Relaxed point defects in HgGeLi2Te4 (I-42m)

Each is one defect in a periodic cell, named by the atoms that it adds and removes. Nearby atoms may have rearranged, and its site needn't be the most stable one. Unless it was free, the lattice is the bulk crystal's, which may come from another functional.

One interstitial Cu atom (CuGe6Hg6Li12Te24), relaxed in r2SCAN+rVV10 with the lattice free:
49
Lattice="6.2998 6.3038 -0.0085 6.3094 -6.3135 0.025 9.4394 -9.4209 -18.4182" pbc="T T T"
Ge 12.662 -6.259 -18.411
Te 14.092 -11.105 -16.861
Te 11.18 -7.722 -16.86
Te 14.189 -4.752 -16.866
Te 17.336 -7.627 -16.838
Li 18.863 -9.342 -15.529
Li 15.758 -12.601 -15.393
Li 12.628 -9.426 -15.409
Cu 15.76 -6.193 -15.436
Te 14.402 -7.897 -14.035
Te 17.252 -4.686 -13.961
Te 11.025 -4.645 -13.971
Li 14.013 -4.834 -13.871
Te 14.371 -1.765 -13.916
Ge 15.878 -9.404 -12.392
Hg 12.414 -6.633 -12.427
Hg 12.63 -0.075 -12.373
Ge 9.541 -9.512 -12.272
Te 14.271 -4.725 -10.876
Te 8.033 -4.575 -10.912
Te 10.982 -1.689 -10.731
Te 10.917 -8.06 -10.603
Li 15.792 -6.272 -9.27
Li 9.438 -6.194 -9.267
Li 12.715 -3.186 -9.282
Li 6.438 -3.196 -9.24
Te 7.829 -7.749 -7.76
Te 4.897 -4.832 -7.771
Te 11.211 -4.832 -7.76
Te 7.835 -1.444 -7.77
Hg 9.52 -9.44 -6.167
Ge 6.341 -6.305 -6.183
Hg 9.502 -3.154 -6.176
Ge 6.351 0.008 -6.201
Te 7.789 -4.833 -4.603
Te 11.19 -1.454 -4.6
Te 4.903 -1.445 -4.605
Te 7.812 1.478 -4.631
Li 9.507 -6.278 -3.119
Li 12.649 -3.153 -3.112
Li 6.344 -3.14 -3.061
Li 9.473 -0.005 -3.119
Te 1.735 -1.666 -1.644
Te 4.654 1.715 -1.609
Te 10.899 1.703 -1.59
Te 8.063 -1.683 -1.542
Hg 6.419 -6.215 -0.106
Ge 3.15 -3.109 -0.009
Hg 6.31 0.004 -0.046
